Relaxed structures from a DFT study of La on Ta's site in Ta2O5 (C2/c)

They can include metastable forms and reference structures, such as a clean host or a free molecule. Learned potentials proposed many of the starting structures, and made any amorphous part.

A periodic cell (LaO50Ta19, charge -1, net moment 1 μB), relaxed in HSE06:
70
Lattice="6.4114 -7.3006 0.0282 -7.7548 -2.4335 5.341 -5.068 -7.3006 -5.3974" pbc="T T T"
La -3.785 -6.053 -4.194
Ta -0.856 -13.418 -4.105
Ta -3.623 -10.914 -3.979
O -5.762 -7.087 -4.001
O -1.756 -10.089 -3.389
O -1.909 -14.914 -3.301
O -4.258 -9.421 -2.855
O 1.985 -11.67 -2.792
O -7.173 -9.944 -2.603
O -0.799 -7.568 -2.575
O -0.767 -12.414 -2.537
O -3.262 -11.776 -2.086
O 3.16 -9.349 -1.965
O -3.282 -6.967 -1.88
Ta -1.387 -10.923 -1.451
O -6.093 -12.549 -1.387
Ta -7.86 -8.48 -1.442
Ta -1.494 -6.074 -1.445
Ta -4.287 -8.496 -1.257
O -6.074 -7.831 -1.307
O 0.318 -5.408 -1.31
Ta -4.307 -13.194 -1.239
Ta 2.132 -10.897 -1.214
O 0.331 -10.185 -1.23
Ta 2.087 -6.041 -1.24
O -5.047 -14.907 -0.897
O -8.822 -11.914 -0.768
O -2.441 -9.388 -0.692
O 3.916 -6.955 -0.674
O -2.467 -4.515 -0.663
O -2.473 -14.253 -0.641
O 1.44 -2.76 -0.196
O -4.902 -10.031 -0.126
O 1.454 -7.563 -0.083
O -4.941 -5.134 -0.146
O -7.746 -14.406 0.121
O -1.511 -11.885 0.105
O -7.833 -9.474 0.09
O -1.431 -7.038 0.143
O -1.461 -2.203 0.095
O -10.222 -10.286 0.514
O -4.034 -12.608 0.671
O -3.953 -7.665 0.686
O 2.401 -5.186 0.663
O -3.938 -2.751 0.735
Ta -8.516 -10.969 1.214
Ta -2.102 -8.536 1.22
O -6.714 -11.657 1.295
O -6.715 -6.769 1.334
Ta -8.479 -6.095 1.251
Ta -2.102 -3.664 1.276
O -0.339 -9.222 1.417
Ta -4.926 -6.091 1.407
O -0.322 -4.324 1.367
Ta -4.978 -10.938 1.467
Ta 1.446 -8.552 1.456
O -3.124 -10.063 2.01
O -3.094 -5.218 1.995
O -9.415 -7.556 2.071
O -5.672 -9.471 2.541
O 0.753 -6.952 2.545
O -5.593 -4.613 2.495
O -2.141 -7.564 2.781
O -8.502 -5.038 2.755
O -4.616 -6.976 3.363
O -4.607 -2.105 3.355
Ta -2.759 -10.902 3.961
Ta -2.73 -6.117 3.956
Ta -5.592 -3.679 4.083
O -7.37 -2.95 4.094

A periodic cell (LaO50Ta19, charge -2), relaxed in HSE06:
70
Lattice="6.4114 -7.3006 0.0282 -7.7548 -2.4335 5.341 -5.068 -7.3006 -5.3974" pbc="T T T"
Ta -0.886 -13.406 -4.125
O -5.83 -7.135 -4.066
La -3.825 -6.167 -4.05
Ta -3.626 -10.942 -3.956
O -1.743 -10.089 -3.403
O -1.89 -14.933 -3.309
O -4.236 -9.388 -2.862
O 2.016 -11.649 -2.777
O -7.173 -9.957 -2.595
O -0.805 -7.561 -2.578
O -0.749 -12.434 -2.544
O -3.246 -11.756 -2.067
O 3.158 -9.339 -1.968
O -3.264 -6.98 -1.797
Ta -1.429 -10.963 -1.451
Ta -7.85 -8.486 -1.451
O -6.098 -12.587 -1.424
Ta -1.483 -6.062 -1.418
Ta -4.344 -13.38 -1.32
O 0.308 -10.188 -1.262
O -6.061 -7.828 -1.319
Ta 2.093 -6.074 -1.282
O 0.325 -5.409 -1.311
Ta 2.098 -10.866 -1.196
Ta -4.285 -8.524 -1.23
O -8.808 -11.899 -0.779
O -2.443 -14.253 -0.671
O -2.439 -9.397 -0.673
O 3.912 -6.949 -0.704
O -2.465 -4.515 -0.662
O -5.03 -14.872 -0.607
O 1.47 -7.61 -0.169
O 1.463 -2.743 -0.16
O -4.916 -10.036 -0.136
O -4.939 -5.125 -0.14
O -7.791 -14.39 0.118
O -1.453 -11.889 0.118
O -7.817 -9.476 0.084
O -1.465 -2.205 0.083
O -1.411 -7.036 0.164
O -10.192 -10.282 0.505
O 2.385 -5.196 0.642
O -3.966 -12.547 0.655
O -3.954 -7.67 0.709
O -3.936 -2.735 0.74
Ta -8.504 -10.975 1.221
Ta -2.095 -8.539 1.229
Ta -8.527 -6.091 1.239
O -6.702 -11.669 1.283
O -6.736 -6.764 1.317
Ta -2.139 -3.657 1.271
Ta -4.949 -10.993 1.436
O -0.337 -9.232 1.411
Ta -4.954 -6.102 1.406
O -0.338 -4.292 1.358
Ta 1.421 -8.468 1.455
O -3.118 -10.066 2.006
O -3.1 -5.225 1.988
O -9.415 -7.56 2.084
O 0.792 -6.885 2.397
O -5.657 -9.469 2.495
O -5.592 -4.624 2.509
O -2.125 -7.584 2.799
O -8.504 -5.042 2.753
O -4.62 -6.98 3.346
O -4.623 -2.088 3.353
Ta -2.737 -6.113 3.946
Ta -2.757 -10.903 3.957
Ta -5.586 -3.668 4.088
O -7.367 -2.95 4.087

A periodic cell (LaO50Ta19, charge -1, net moment 1 μB), relaxed in HSE06:
70
Lattice="6.4114 -7.3006 0.0282 -7.7548 -2.4335 5.341 -5.068 -7.3006 -5.3974" pbc="T T T"
Ta -0.898 -13.25 -4.172
O -5.989 -7.173 -4.053
La -3.917 -6.285 -4.051
Ta -3.637 -10.909 -3.931
O -1.743 -10.093 -3.401
O -1.97 -14.844 -3.317
O -4.248 -9.354 -2.876
O 2.029 -11.692 -2.817
O -7.189 -9.883 -2.654
O -0.802 -7.575 -2.566
O -0.747 -12.409 -2.537
O -3.241 -11.747 -2.066
O 3.154 -9.344 -1.978
O -3.274 -6.983 -1.796
O -6.047 -12.61 -1.468
Ta -1.434 -10.953 -1.411
Ta -7.855 -8.508 -1.399
Ta -1.49 -6.069 -1.434
O 0.322 -10.201 -1.268
O -6.066 -7.823 -1.306
Ta 2.081 -6.067 -1.296
O 0.311 -5.401 -1.321
Ta -4.294 -13.367 -1.225
Ta 2.11 -10.899 -1.246
Ta -4.301 -8.523 -1.214
O -8.789 -11.89 -0.785
O -2.444 -9.393 -0.671
O 3.888 -6.925 -0.724
O -2.466 -4.511 -0.664
O -4.994 -14.869 -0.572
O -2.407 -14.257 -0.642
O 1.446 -7.608 -0.174
O 1.477 -2.731 -0.151
O -4.915 -10.047 -0.141
O -4.937 -5.129 -0.148
O -7.738 -14.347 0.103
O -1.451 -11.898 0.136
O -7.777 -9.49 0.11
O -1.469 -2.203 0.067
O -1.417 -7.025 0.17
O -10.159 -10.266 0.499
O -3.952 -12.547 0.649
O 2.37 -5.182 0.633
O -3.96 -7.669 0.711
O -3.941 -2.749 0.714
Ta -8.503 -11 1.241
Ta -2.128 -8.513 1.224
Ta -2.114 -3.647 1.241
O -6.696 -11.687 1.281
O -6.729 -6.774 1.346
Ta -8.518 -6.107 1.281
O -0.365 -9.247 1.397
Ta 1.39 -8.569 1.387
Ta -4.963 -6.085 1.409
O -0.335 -4.301 1.369
Ta -4.957 -10.982 1.45
O -3.125 -10.057 2.013
O -3.089 -5.211 1.989
O -9.44 -7.573 2.075
O 1.02 -6.942 2.443
O -5.677 -9.464 2.481
O -5.591 -4.606 2.504
O -2.097 -7.58 2.806
O -8.504 -5.027 2.768
O -4.607 -6.972 3.343
O -4.607 -2.096 3.341
Ta -2.719 -6.073 3.896
Ta -2.762 -10.87 3.958
Ta -5.582 -3.661 4.094
O -7.364 -2.929 4.124

A periodic cell (LaO50Ta19, charge +4), relaxed in DD-RSH-CAM:
70
Lattice="6.4114 -7.3006 0.0282 -7.7548 -2.4335 5.341 -5.068 -7.3006 -5.3974" pbc="T T T"
Ta -0.792 -13.426 -4.124
Ta -3.532 -10.83 -4.035
O -5.634 -6.962 -3.99
O -1.738 -10.066 -3.407
O -1.939 -14.855 -3.282
O -4.194 -9.353 -2.898
O -0.764 -12.385 -2.582
O -7.189 -9.914 -2.629
O -1.08 -7.482 -2.635
O -3.23 -11.736 -2.137
O 3.112 -9.438 -2.051
O -3.603 -6.627 -1.793
O -4.586 -5.655 -1.651
Ta -1.346 -10.925 -1.5
Ta -7.873 -8.464 -1.468
Ta -1.386 -5.983 -1.464
O -6.017 -12.501 -1.36
O 0.484 -10.369 -1.366
O -5.013 -14.828 -1.345
O -6.095 -7.883 -1.304
O 0.356 -5.385 -1.299
Ta -4.375 -8.679 -1.206
Ta -4.197 -12.974 -1.139
Ta 2.116 -6.111 -1.112
Ta 2.28 -10.732 -0.975
O -8.81 -11.943 -0.783
O -2.446 -9.376 -0.731
O 3.926 -6.972 -0.658
O -2.568 -14.251 -0.591
O -2.465 -4.474 -0.645
O -4.869 -5.284 -0.328
O 1.432 -2.794 -0.304
O -4.937 -10.159 -0.204
O -1.589 -11.896 0.036
O 1.431 -7.53 0.004
O -7.619 -14.43 0.079
O -7.88 -9.445 0.079
O -1.512 -7.024 0.055
O -1.524 -2.204 0.055
O -10.264 -10.289 0.414
O -4.003 -7.717 0.626
O 2.48 -5.123 0.626
O -4.115 -12.621 0.729
O -4.024 -2.759 0.708
La -11.439 -8.457 0.833
Ta -8.549 -10.914 1.164
Ta -2.12 -8.518 1.163
O -6.676 -6.743 1.333
Ta -8.435 -6.084 1.254
Ta -1.96 -3.682 1.312
O -6.756 -11.593 1.36
O -0.348 -9.184 1.371
O -0.226 -4.303 1.409
Ta -5.031 -10.867 1.543
Ta 1.401 -8.526 1.564
Ta -4.864 -6.251 1.604
O -3.153 -10.04 2.026
O -3.063 -5.199 1.969
O -9.521 -7.448 2.092
O -5.541 -4.58 2.325
O -5.684 -9.439 2.578
O -2.188 -7.512 2.702
O -8.477 -4.992 2.734
O 0.611 -7.09 2.83
O -4.624 -6.983 3.334
O -4.611 -2.127 3.311
Ta -2.647 -10.874 3.935
Ta -2.607 -6.096 3.952
Ta -5.545 -3.789 4.004
O -7.307 -2.93 4.097

A periodic cell (LaO50Ta19, charge +3, net moment 1 μB), relaxed in DD-RSH-CAM:
70
Lattice="6.4114 -7.3006 0.0282 -7.7548 -2.4335 5.341 -5.068 -7.3006 -5.3974" pbc="T T T"
Ta -0.795 -13.464 -4.114
Ta -3.582 -10.856 -4.008
O -5.666 -7.026 -3.958
O -1.757 -10.08 -3.355
O -2.007 -14.857 -3.257
O -4.232 -9.412 -2.812
O 2.033 -11.818 -2.736
O -0.765 -12.419 -2.561
O -7.249 -9.96 -2.577
O -0.949 -7.541 -2.533
O -3.263 -11.744 -2.101
O 3.168 -9.378 -1.998
O -3.322 -6.963 -1.948
Ta -1.277 -10.962 -1.499
Ta -7.954 -8.549 -1.467
Ta -1.37 -6.003 -1.414
O -6.011 -12.712 -1.258
O -6.169 -7.856 -1.305
O 0.381 -5.362 -1.274
Ta -4.165 -12.996 -1.169
Ta 2.188 -10.972 -1.206
O 0.4 -10.236 -1.213
Ta -4.465 -8.61 -1.186
Ta 2.146 -6.053 -1.162
O -8.799 -11.914 -0.676
O -2.402 -9.433 -0.674
O -2.807 -14.364 -0.585
O 3.919 -6.986 -0.615
O -2.433 -4.523 -0.616
O 1.413 -2.771 -0.235
O -4.916 -10.11 -0.144
O -4.874 -5.17 -0.115
O -1.591 -11.997 -0.001
O 1.464 -7.519 -0.048
O -7.662 -14.474 0.106
O -7.906 -9.44 0.118
O -1.458 -7.025 0.14
O -1.475 -2.218 0.102
O -10.28 -10.27 0.511
O -4.092 -12.6 0.709
O -3.928 -7.7 0.651
O 2.452 -5.119 0.66
O -3.939 -2.766 0.728
La -11.51 -8.341 0.948
Ta -2.098 -8.634 1.025
Ta -8.571 -10.917 1.238
O -0.339 -9.22 1.322
Ta -8.448 -6.098 1.288
Ta -2.05 -3.692 1.288
O -6.759 -11.579 1.37
Ta 1.476 -8.618 1.415
O -6.684 -6.742 1.354
Ta -4.883 -6.11 1.433
O -0.285 -4.288 1.439
Ta -5.033 -10.912 1.577
O -3.129 -9.991 2.051
O -9.406 -7.53 2.109
O -3 -5.279 2.053
O -5.505 -4.66 2.539
O -5.671 -9.431 2.577
O -8.468 -5.008 2.742
O 0.486 -7.11 2.76
O -1.721 -7.601 2.909
O -4.412 -7.057 3.355
O -4.682 -2.105 3.351
O -0.481 -7.826 3.473
Ta -2.763 -10.929 3.963
Ta -2.769 -6.06 4.025
Ta -5.648 -3.694 4.101
O -7.385 -2.948 4.112

A periodic cell (LaO50Ta19, charge +2), relaxed in DD-RSH-CAM:
70
Lattice="6.4114 -7.3006 0.0282 -7.7548 -2.4335 5.341 -5.068 -7.3006 -5.3974" pbc="T T T"
Ta -0.818 -13.468 -4.131
Ta -3.589 -10.851 -3.994
O -5.698 -7.049 -3.951
O -1.748 -10.089 -3.346
O -2.019 -14.856 -3.244
O 2.016 -11.752 -2.764
O -4.249 -9.424 -2.824
O -0.772 -12.427 -2.566
O -7.246 -9.96 -2.588
O -0.811 -7.565 -2.544
O -3.27 -11.758 -2.09
O 3.177 -9.366 -1.978
O -3.298 -6.972 -1.894
Ta -1.272 -10.972 -1.493
Ta -7.915 -8.55 -1.47
Ta -1.51 -6.106 -1.443
O -6.013 -12.733 -1.254
Ta -4.367 -8.451 -1.274
O -6.148 -7.838 -1.318
O 0.314 -5.423 -1.288
Ta -4.169 -13.015 -1.156
Ta 2.202 -10.95 -1.216
O 0.398 -10.238 -1.203
Ta 2.061 -6.036 -1.156
O -8.787 -11.917 -0.684
O -2.38 -9.43 -0.681
O -2.796 -14.366 -0.58
O 3.915 -6.995 -0.606
O -2.444 -4.522 -0.608
O 1.426 -2.782 -0.227
O -4.858 -10 -0.112
O -4.885 -5.148 -0.1
O -1.577 -12.005 0.008
O 1.459 -7.527 -0.031
O -7.682 -14.474 0.115
O -7.892 -9.444 0.107
O -1.468 -2.227 0.116
O -1.447 -7.033 0.168
O -10.256 -10.291 0.52
O -4.07 -12.57 0.704
O -3.901 -7.68 0.698
O 2.433 -5.134 0.67
O -3.938 -2.764 0.733
Ta -2.101 -8.648 1.031
La -11.505 -8.408 1.043
Ta -8.528 -10.935 1.24
O -6.725 -11.586 1.32
O -0.34 -9.234 1.342
Ta -8.454 -6.106 1.301
Ta -2.048 -3.709 1.28
Ta 1.473 -8.629 1.431
O -6.69 -6.747 1.358
Ta -4.886 -6.106 1.432
O -0.285 -4.304 1.441
Ta -5.009 -10.85 1.517
O -3.107 -10.001 2.065
O -9.43 -7.542 2.104
O -3.003 -5.284 2.057
O -5.658 -9.428 2.589
O -5.507 -4.659 2.552
O -8.476 -5.018 2.748
O 0.477 -7.13 2.772
O -1.725 -7.621 2.918
O -4.442 -7.046 3.376
O -4.677 -2.111 3.358
O -0.489 -7.843 3.486
Ta -2.786 -10.928 3.978
Ta -2.786 -6.078 4.023
Ta -5.644 -3.687 4.107
O -7.387 -2.964 4.127

A periodic cell (LaO50Ta19, charge +1, net moment 1 μB), relaxed in DD-RSH-CAM:
70
Lattice="6.4114 -7.3006 0.0282 -7.7548 -2.4335 5.341 -5.068 -7.3006 -5.3974" pbc="T T T"
Ta -0.793 -13.485 -4.133
Ta -3.598 -10.897 -4.006
O -5.62 -6.98 -3.99
O -1.749 -10.08 -3.358
O -1.838 -14.95 -3.284
O -4.246 -9.42 -2.843
O 2.007 -11.75 -2.698
O -0.779 -12.441 -2.559
O -7.232 -10.017 -2.52
O -0.812 -7.565 -2.512
O -3.266 -11.7 -2.074
O 3.168 -9.376 -1.977
O -3.283 -6.963 -1.883
Ta -1.291 -10.975 -1.51
Ta -7.887 -8.549 -1.458
Ta -4.158 -13.121 -1.358
Ta -1.51 -6.088 -1.41
O -6.025 -12.792 -1.303
Ta -4.345 -8.455 -1.302
O -6.125 -7.835 -1.323
O 0.326 -5.446 -1.293
Ta 2.168 -10.917 -1.158
O 0.37 -10.214 -1.202
Ta 2.079 -6.069 -1.204
O -8.795 -11.869 -0.679
O -2.389 -9.41 -0.696
O -2.738 -14.372 -0.587
O 3.949 -6.979 -0.628
O -2.457 -4.516 -0.593
O 1.465 -2.775 -0.209
O -4.859 -9.999 -0.12
O 1.501 -7.561 -0.078
O -4.901 -5.129 -0.067
O -1.562 -11.964 0.022
O -7.748 -14.413 0.138
O -7.871 -9.432 0.136
O -1.48 -2.219 0.132
O -1.46 -7.014 0.203
O -10.263 -10.245 0.536
O -4.075 -12.634 0.661
O -3.911 -7.676 0.708
O 2.433 -5.16 0.669
O -3.938 -2.737 0.785
Ta -2.128 -8.656 1.022
La -11.47 -8.287 1.027
O -6.738 -11.588 1.301
Ta -8.547 -10.909 1.261
O -6.718 -6.739 1.334
Ta -8.5 -6.092 1.26
Ta -2.098 -3.689 1.303
Ta -4.989 -10.939 1.448
O -0.353 -9.174 1.365
Ta -4.921 -6.12 1.448
O -0.31 -4.279 1.423
Ta 1.442 -8.507 1.485
O -3.103 -10.034 2.033
O -9.42 -7.545 2.118
O -3.01 -5.295 2.068
O -5.62 -9.478 2.572
O 0.88 -6.927 2.579
O -5.506 -4.657 2.568
O -8.508 -5.042 2.737
O -1.862 -7.71 3.005
O -4.479 -7.03 3.375
O -4.676 -2.084 3.388
O -0.817 -8.061 3.686
Ta -2.808 -10.963 3.974
Ta -2.804 -6.038 4.038
Ta -5.63 -3.673 4.116
O -7.4 -3.056 4.111

A periodic cell (LaO50Ta19), relaxed in DD-RSH-CAM:
70
Lattice="6.4114 -7.3006 0.0282 -7.7548 -2.4335 5.341 -5.068 -7.3006 -5.3974" pbc="T T T"
Ta -0.829 -13.437 -4.108
Ta -3.605 -10.878 -3.994
O -5.706 -7.027 -3.97
O -1.756 -10.08 -3.373
O -1.94 -14.878 -3.27
O 2.015 -11.748 -2.79
O -4.243 -9.437 -2.849
O -0.789 -12.387 -2.57
O -7.179 -9.924 -2.639
O -0.807 -7.559 -2.609
O -3.279 -11.793 -2.12
O 3.172 -9.367 -1.98
O -3.28 -6.978 -1.927
Ta -1.337 -10.906 -1.463
Ta -7.854 -8.486 -1.451
Ta -1.506 -6.101 -1.481
O -4.954 -14.924 -1.277
O -6.055 -12.599 -1.341
Ta -4.27 -8.491 -1.267
O -6.071 -7.868 -1.309
O 0.318 -5.436 -1.314
Ta 2.183 -10.94 -1.244
O 0.373 -10.225 -1.227
Ta 2.081 -6.019 -1.181
Ta -4.244 -13.045 -1.136
O -8.812 -11.948 -0.75
O -2.424 -9.395 -0.7
O -2.455 -4.523 -0.664
O -2.514 -14.272 -0.599
O 3.924 -6.975 -0.641
O 1.435 -2.762 -0.215
O -4.862 -10.044 -0.117
O -4.907 -5.135 -0.135
O 1.463 -7.5 0.021
O -7.683 -14.45 0.092
O -1.563 -11.913 0.056
O -7.843 -9.485 0.067
O -1.438 -7.045 0.11
O -1.462 -2.212 0.078
O -10.225 -10.279 0.494
O -4.068 -12.625 0.715
O -3.938 -7.665 0.66
O 2.441 -5.142 0.658
O -3.937 -2.756 0.707
La -11.505 -8.428 1.001
Ta -8.516 -10.968 1.192
Ta -2.087 -8.533 1.194
O -6.712 -11.622 1.313
O -6.678 -6.755 1.336
Ta -8.426 -6.106 1.262
Ta -2.062 -3.669 1.263
O -0.323 -9.207 1.394
Ta -4.88 -6.087 1.406
O -0.296 -4.316 1.379
Ta -4.994 -10.866 1.515
Ta 1.486 -8.622 1.466
O -3.117 -10.041 2.031
O -3.073 -5.206 1.998
O -9.409 -7.543 2.061
O -5.569 -4.625 2.496
O -5.665 -9.453 2.583
O -2.14 -7.542 2.739
O -8.483 -5.019 2.737
O 0.641 -7.174 2.872
O -4.581 -2.152 3.339
O -4.594 -6.985 3.377
Ta -2.748 -10.905 3.95
Ta -2.728 -6.144 3.95
Ta -5.588 -3.704 4.08
O -7.356 -2.953 4.101

A periodic cell (LaO50Ta19, charge -1, net moment 1 μB), relaxed in DD-RSH-CAM:
70
Lattice="6.4114 -7.3006 0.0282 -7.7548 -2.4335 5.341 -5.068 -7.3006 -5.3974" pbc="T T T"
La -3.78 -6.069 -4.189
Ta -0.865 -13.417 -4.112
Ta -3.621 -10.907 -3.968
O -5.774 -7.064 -4.003
O -1.757 -10.077 -3.383
O -1.913 -14.91 -3.296
O 2 -11.686 -2.775
O -4.244 -9.425 -2.838
O -0.786 -12.4 -2.558
O -7.19 -9.936 -2.622
O -0.819 -7.556 -2.602
O -3.268 -11.782 -2.093
O 3.161 -9.355 -1.971
O -3.278 -6.979 -1.873
Ta -1.394 -10.926 -1.458
O -6.095 -12.569 -1.382
Ta -7.864 -8.483 -1.449
Ta -1.496 -6.079 -1.45
O -6.073 -7.863 -1.309
O 0.319 -5.442 -1.311
Ta -4.312 -13.197 -1.226
Ta 2.135 -10.902 -1.213
O 0.33 -10.215 -1.231
Ta -4.282 -8.502 -1.246
Ta 2.09 -6.046 -1.232
O -5.027 -14.902 -0.889
O -8.82 -11.925 -0.764
O -2.439 -9.393 -0.68
O 3.911 -6.963 -0.67
O -2.468 -4.522 -0.658
O -2.466 -14.26 -0.632
O 1.454 -2.751 -0.177
O -4.886 -10.025 -0.107
O 1.469 -7.556 -0.061
O -4.926 -5.124 -0.128
O -7.769 -14.411 0.103
O -1.526 -11.893 0.085
O -7.844 -9.485 0.069
O -1.441 -7.043 0.129
O -1.477 -2.208 0.078
O -10.211 -10.289 0.499
O -4.032 -12.596 0.668
O -3.95 -7.657 0.681
O 2.397 -5.176 0.657
O -3.941 -2.746 0.726
Ta -8.519 -10.969 1.203
Ta -2.102 -8.527 1.218
Ta -8.477 -6.091 1.245
O -6.711 -11.629 1.3
O -6.711 -6.74 1.331
Ta -2.104 -3.659 1.269
O -0.335 -9.192 1.412
Ta -4.919 -6.089 1.412
O -0.323 -4.293 1.369
Ta -4.973 -10.932 1.476
Ta 1.456 -8.557 1.462
O -3.123 -10.047 2.021
O -3.094 -5.208 1.998
O -9.408 -7.539 2.081
O -5.578 -4.625 2.511
O -5.659 -9.478 2.558
O 0.755 -6.959 2.567
O -8.514 -5.024 2.735
O -2.147 -7.551 2.766
O -4.609 -2.115 3.346
O -4.619 -6.984 3.358
Ta -2.735 -6.122 3.95
Ta -2.762 -10.904 3.954
Ta -5.593 -3.683 4.089
O -7.371 -2.975 4.088

A periodic cell (LaO50Ta19, charge -2), relaxed in DD-RSH-CAM:
70
Lattice="6.4114 -7.3006 0.0282 -7.7548 -2.4335 5.341 -5.068 -7.3006 -5.3974" pbc="T T T"
Ta -0.893 -13.404 -4.131
O -5.837 -7.111 -4.071
La -3.823 -6.182 -4.044
Ta -3.626 -10.935 -3.948
O -1.744 -10.077 -3.398
O -1.889 -14.929 -3.304
O 2.034 -11.666 -2.753
O -4.225 -9.396 -2.843
O -0.765 -12.419 -2.565
O -7.188 -9.95 -2.612
O -0.824 -7.55 -2.603
O -3.244 -11.759 -2.079
O 3.159 -9.343 -1.973
O -3.26 -6.992 -1.794
Ta -1.436 -10.963 -1.459
Ta -7.852 -8.492 -1.456
O -6.1 -12.615 -1.423
Ta -1.487 -6.067 -1.424
Ta -4.342 -13.383 -1.311
O 0.308 -10.215 -1.262
O -6.06 -7.859 -1.32
Ta 2.095 -6.08 -1.276
O 0.325 -5.444 -1.313
Ta 2.1 -10.868 -1.19
Ta -4.28 -8.53 -1.221
O -8.808 -11.91 -0.775
O -2.437 -14.262 -0.665
O -2.439 -9.403 -0.663
O 3.907 -6.955 -0.7
O -2.463 -4.524 -0.653
O -5.011 -14.864 -0.589
O -4.9 -10.028 -0.115
O 1.484 -7.601 -0.146
O -4.927 -5.113 -0.121
O 1.476 -2.734 -0.143
O -7.812 -14.396 0.097
O -1.469 -11.897 0.096
O -7.827 -9.488 0.065
O -1.422 -7.042 0.149
O -1.478 -2.208 0.068
O -10.184 -10.284 0.492
O 2.382 -5.187 0.637
O -3.966 -12.54 0.651
O -3.953 -7.661 0.702
O -3.935 -2.729 0.733
Ta -8.508 -10.975 1.21
Ta -2.097 -8.533 1.225
Ta -8.528 -6.086 1.234
O -6.699 -11.642 1.288
O -6.734 -6.733 1.315
Ta -2.141 -3.651 1.263
Ta -4.944 -10.991 1.445
O -0.336 -9.201 1.407
Ta -4.95 -6.098 1.412
O -0.339 -4.263 1.36
Ta 1.426 -8.465 1.467
O -3.117 -10.054 2.014
O -3.101 -5.213 1.991
O -9.406 -7.544 2.093
O 0.805 -6.894 2.417
O -5.646 -9.479 2.513
O -5.577 -4.634 2.526
O -8.518 -5.028 2.735
O -2.135 -7.572 2.783
O -4.624 -6.989 3.337
O -4.624 -2.097 3.347
Ta -2.743 -6.116 3.937
Ta -2.762 -10.905 3.952
Ta -5.586 -3.672 4.095
O -7.368 -2.977 4.08

A periodic cell (LaO50Ta19, charge -1, net moment 1 μB), relaxed in DD-RSH-CAM:
70
Lattice="6.4114 -7.3006 0.0282 -7.7548 -2.4335 5.341 -5.068 -7.3006 -5.3974" pbc="T T T"
Ta -0.888 -13.225 -4.192
O -5.99 -7.14 -4.06
La -3.907 -6.283 -4.044
Ta -3.638 -10.908 -3.924
O -1.748 -10.084 -3.395
O -1.952 -14.848 -3.316
O -4.237 -9.363 -2.859
O 2.042 -11.704 -2.79
O -7.207 -9.87 -2.669
O -0.763 -12.394 -2.559
O -0.822 -7.569 -2.586
O -3.239 -11.749 -2.076
O 3.154 -9.351 -1.984
O -3.273 -6.994 -1.795
O -6.045 -12.638 -1.473
Ta -1.44 -10.954 -1.418
Ta -7.857 -8.524 -1.389
Ta -1.495 -6.074 -1.438
O 0.319 -10.229 -1.266
O -6.069 -7.859 -1.304
Ta 2.084 -6.076 -1.289
O 0.311 -5.44 -1.32
Ta -4.289 -13.382 -1.239
Ta 2.11 -10.9 -1.234
Ta -4.299 -8.529 -1.207
O -8.788 -11.898 -0.779
O -2.447 -9.4 -0.664
O 3.889 -6.929 -0.72
O -2.466 -4.517 -0.654
O -4.976 -14.865 -0.555
O -2.4 -14.272 -0.634
O 1.46 -7.602 -0.151
O -4.901 -10.04 -0.121
O -4.926 -5.119 -0.128
O 1.489 -2.725 -0.133
O -7.745 -14.339 0.081
O -1.466 -11.906 0.115
O -7.783 -9.506 0.105
O -1.485 -2.2 0.054
O -1.432 -7.035 0.155
O -10.152 -10.271 0.489
O -3.953 -12.544 0.635
O 2.373 -5.173 0.626
O -3.962 -7.661 0.705
O -3.946 -2.734 0.712
Ta -8.505 -11.005 1.238
Ta -2.137 -8.508 1.218
Ta -2.123 -3.635 1.234
O -6.694 -11.662 1.287
O -6.73 -6.742 1.345
Ta -8.522 -6.097 1.274
O -0.374 -9.223 1.392
Ta 1.376 -8.561 1.401
Ta -4.962 -6.082 1.416
O -0.342 -4.263 1.369
Ta -4.952 -10.983 1.456
O -3.128 -10.047 2.02
O -3.091 -5.196 1.992
O -9.427 -7.556 2.089
O -5.663 -9.476 2.499
O 1.048 -6.954 2.455
O -5.578 -4.617 2.521
O -8.518 -5.014 2.75
O -2.112 -7.569 2.788
O -4.609 -6.981 3.336
O -4.608 -2.105 3.34
Ta -2.766 -10.872 3.95
Ta -2.719 -6.067 3.879
Ta -5.58 -3.67 4.098
O -7.364 -2.958 4.119

A periodic cell (LaO50Ta19, charge +1, atomic moments summing to 0.9 μB), relaxed in r2SCAN:
70
Lattice="6.4114 -7.3006 0.0282 -7.7548 -2.4335 5.341 -5.068 -7.3006 -5.3974" pbc="T T T"
Ta -0.771 -13.501 -4.116
Ta -3.603 -10.911 -4.022
O -5.584 -7.014 -3.954
O -1.75 -10.097 -3.371
O -1.822 -14.979 -3.305
O -4.276 -9.412 -2.883
O 1.978 -11.759 -2.744
O -0.768 -12.464 -2.52
O -7.215 -10.041 -2.479
O -0.766 -7.6 -2.444
O -3.271 -11.673 -2.044
O 3.165 -9.377 -1.968
O -3.276 -6.956 -1.869
Ta -1.288 -10.963 -1.496
Ta -4.186 -13.123 -1.378
Ta -7.882 -8.538 -1.441
Ta -1.502 -6.081 -1.406
O -6.044 -12.7 -1.32
Ta -4.352 -8.444 -1.32
O -6.132 -7.774 -1.318
O 0.329 -5.384 -1.292
Ta 2.159 -10.928 -1.181
O 0.376 -10.158 -1.205
Ta 2.077 -6.063 -1.212
O -8.813 -11.839 -0.693
O -2.393 -9.388 -0.715
O -2.74 -14.363 -0.615
O 3.957 -6.97 -0.633
O -2.456 -4.503 -0.608
O 1.444 -2.809 -0.257
O -4.883 -10.015 -0.153
O 1.481 -7.594 -0.123
O -4.937 -5.159 -0.116
O -1.539 -11.936 0.07
O -7.706 -14.409 0.16
O -7.86 -9.405 0.185
O -1.442 -6.993 0.241
O -1.461 -2.201 0.178
O -10.286 -10.251 0.572
O -4.086 -12.662 0.669
O -3.919 -7.693 0.725
O 2.445 -5.187 0.692
O -3.941 -2.772 0.8
La -11.49 -8.262 0.944
Ta -2.128 -8.653 1.03
O -6.75 -11.643 1.285
Ta -8.552 -10.905 1.284
O -6.728 -6.8 1.331
Ta -8.505 -6.103 1.266
Ta -2.094 -3.7 1.315
Ta -5.002 -10.952 1.432
O -0.353 -9.231 1.387
Ta -4.938 -6.13 1.435
O -0.305 -4.346 1.428
Ta 1.437 -8.534 1.466
O -3.102 -10.049 2.029
O -9.431 -7.584 2.097
O -3.024 -5.313 2.055
O -5.647 -9.471 2.543
O 0.882 -6.886 2.5
O -5.538 -4.633 2.526
O -8.486 -5.075 2.779
O -1.801 -7.672 3.009
O -4.478 -7.024 3.388
O -4.683 -2.066 3.405
O -0.725 -7.994 3.726
Ta -2.807 -10.957 3.984
Ta -2.804 -6.025 4.043
Ta -5.632 -3.665 4.111
O -7.407 -3.003 4.131
